Relaxed structures from a DFT study of Ru (P63/mmc); in uniaxial strain normal to (10-10)

They can include metastable forms, forms that only their symmetry keeps from distorting, and reference structures, such as a clean host or a free molecule. Many lattices were held, and may come from another functional.

The crystal (Ru), relaxed in r2SCAN with its uniaxial tensile strain held at 1.2% and no other strain:
{"group": "Cmcm", "cell": {"a": 2.704, "b": 4.74, "c": 4.26}, "sites": [["Ru", "4c", 0, 0.1662, 0.25]]}

The crystal (Ru), relaxed in r2SCAN with its uniaxial tensile strain held at 3% and no other strain:
{"group": "Cmcm", "cell": {"a": 2.704, "b": 4.824, "c": 4.26}, "sites": [["Ru", "4c", 0, 0.1657, 0.25]]}

The crystal (Ru), relaxed in r2SCAN with its uniaxial tensile strain held at 6% and no other strain:
{"group": "Cmcm", "cell": {"a": 2.704, "b": 4.965, "c": 4.26}, "sites": [["Ru", "4c", 0, 0.1648, 0.25]]}

The crystal (Ru), relaxed in r2SCAN with its uniaxial tensile strain held at 9% and no other strain:
{"group": "Cmcm", "cell": {"a": 2.704, "b": 5.105, "c": 4.26}, "sites": [["Ru", "4c", 0, 0.1647, 0.25]]}

The crystal (Ru), relaxed in r2SCAN with its uniaxial tensile strain held at 12% and no other strain:
{"group": "Cmcm", "cell": {"a": 2.704, "b": 5.246, "c": 4.26}, "sites": [["Ru", "4c", 0, 0.1649, 0.25]]}

The crystal (Ru), relaxed in r2SCAN with its uniaxial tensile strain held at 15% and no other strain:
{"group": "Cmcm", "cell": {"a": 2.704, "b": 5.386, "c": 4.26}, "sites": [["Ru", "4c", 0, 0.1656, 0.25]]}

The crystal (Ru), relaxed in r2SCAN with its uniaxial tensile strain held at 21% and no other strain:
{"group": "Cmcm", "cell": {"a": 2.704, "b": 5.667, "c": 4.26}, "sites": [["Ru", "4c", 0, 0.1694, 0.25]]}

The crystal (Ru), relaxed in r2SCAN with its uniaxial tensile strain held at 24% and no other strain:
{"group": "Cmcm", "cell": {"a": 2.704, "b": 5.808, "c": 4.26}, "sites": [["Ru", "4c", 0, 0.1722, 0.25]]}

The crystal (Ru), relaxed in r2SCAN with its uniaxial tensile strain held at 18% and no other strain:
{"group": "Cmcm", "cell": {"a": 2.704, "b": 5.527, "c": 4.26}, "sites": [["Ru", "4c", 0, 0.3324, 0.75]]}

The crystal (Ru), relaxed in r2SCAN with its uniaxial tensile strain held at 19.44% and no other strain:
{"group": "Cmcm", "cell": {"a": 2.704, "b": 5.594, "c": 4.26}, "sites": [["Ru", "4c", 0, 0.3314, 0.75]]}

The crystal (Ru), relaxed in PBEsol with its uniaxial tensile strain held at 1.2% and no other strain:
{"group": "Cmcm", "cell": {"a": 2.692, "b": 4.718, "c": 4.247}, "sites": [["Ru", "4c", 0, 0.1662, 0.25]]}

The crystal (Ru), relaxed in PBEsol with its uniaxial tensile strain held at 3% and no other strain:
{"group": "Cmcm", "cell": {"a": 2.692, "b": 4.802, "c": 4.247}, "sites": [["Ru", "4c", 0, 0.1655, 0.25]]}

The crystal (Ru), relaxed in PBEsol with its uniaxial tensile strain held at 6% and no other strain:
{"group": "Cmcm", "cell": {"a": 2.692, "b": 4.942, "c": 4.247}, "sites": [["Ru", "4c", 0, 0.1651, 0.25]]}

The crystal (Ru), relaxed in PBEsol with its uniaxial tensile strain held at 9% and no other strain:
{"group": "Cmcm", "cell": {"a": 2.692, "b": 5.082, "c": 4.247}, "sites": [["Ru", "4c", 0, 0.1644, 0.25]]}

The crystal (Ru), relaxed in PBEsol with its uniaxial tensile strain held at 12% and no other strain:
{"group": "Cmcm", "cell": {"a": 2.692, "b": 5.222, "c": 4.247}, "sites": [["Ru", "4c", 0, 0.1645, 0.25]]}

The crystal (Ru), relaxed in PBEsol with its uniaxial tensile strain held at 15% and no other strain:
{"group": "Cmcm", "cell": {"a": 2.692, "b": 5.362, "c": 4.247}, "sites": [["Ru", "4c", 0, 0.1651, 0.25]]}

The crystal (Ru), relaxed in PBEsol with its uniaxial tensile strain held at 18% and no other strain:
{"group": "Cmcm", "cell": {"a": 2.692, "b": 5.502, "c": 4.247}, "sites": [["Ru", "4c", 0, 0.1661, 0.25]]}

The crystal (Ru), relaxed in PBEsol with its uniaxial tensile strain held at 24% and no other strain:
{"group": "Cmcm", "cell": {"a": 2.692, "b": 5.781, "c": 4.247}, "sites": [["Ru", "4c", 0, 0.1707, 0.25]]}

The crystal (Ru), relaxed in PBEsol with its uniaxial tensile strain held at 21% and no other strain:
{"group": "Cmcm", "cell": {"a": 2.692, "b": 5.641, "c": 4.247}, "sites": [["Ru", "4c", 0, 0.1683, 0.25]]}

The crystal (Ru), relaxed in RPBE with its uniaxial tensile strain held at 1.2% and no other strain:
{"group": "Cmcm", "cell": {"a": 2.735, "b": 4.794, "c": 4.311}, "sites": [["Ru", "4c", 0, 0.1663, 0.25]]}

The crystal (Ru), relaxed in RPBE with its uniaxial tensile strain held at 3% and no other strain:
{"group": "Cmcm", "cell": {"a": 2.735, "b": 4.879, "c": 4.311}, "sites": [["Ru", "4c", 0, 0.1656, 0.25]]}

The crystal (Ru), relaxed in RPBE with its uniaxial tensile strain held at 6% and no other strain:
{"group": "Cmcm", "cell": {"a": 2.735, "b": 5.021, "c": 4.311}, "sites": [["Ru", "4c", 0, 0.1653, 0.25]]}

The crystal (Ru), relaxed in RPBE with its uniaxial tensile strain held at 9% and no other strain:
{"group": "Cmcm", "cell": {"a": 2.735, "b": 5.163, "c": 4.311}, "sites": [["Ru", "4c", 0, 0.1647, 0.25]]}

The crystal (Ru), relaxed in RPBE with its uniaxial tensile strain held at 12% and no other strain:
{"group": "Cmcm", "cell": {"a": 2.735, "b": 5.306, "c": 4.311}, "sites": [["Ru", "4c", 0, 0.165, 0.25]]}

The crystal (Ru), relaxed in RPBE with its uniaxial tensile strain held at 15% and no other strain:
{"group": "Cmcm", "cell": {"a": 2.735, "b": 5.448, "c": 4.311}, "sites": [["Ru", "4c", 0, 0.1657, 0.25]]}

The crystal (Ru), relaxed in RPBE with its uniaxial tensile strain held at 21% and no other strain:
{"group": "Cmcm", "cell": {"a": 2.735, "b": 5.732, "c": 4.311}, "sites": [["Ru", "4c", 0, 0.1693, 0.25]]}

The crystal (Ru), relaxed in RPBE with its uniaxial tensile strain held at 24% and no other strain:
{"group": "Cmcm", "cell": {"a": 2.735, "b": 5.874, "c": 4.311}, "sites": [["Ru", "4c", 0, 0.1719, 0.25]]}

The crystal (Ru), relaxed in RPBE with its uniaxial tensile strain held at 18% and no other strain:
{"group": "Cmcm", "cell": {"a": 2.735, "b": 5.59, "c": 4.311}, "sites": [["Ru", "4c", 0, 0.1676, 0.25]]}
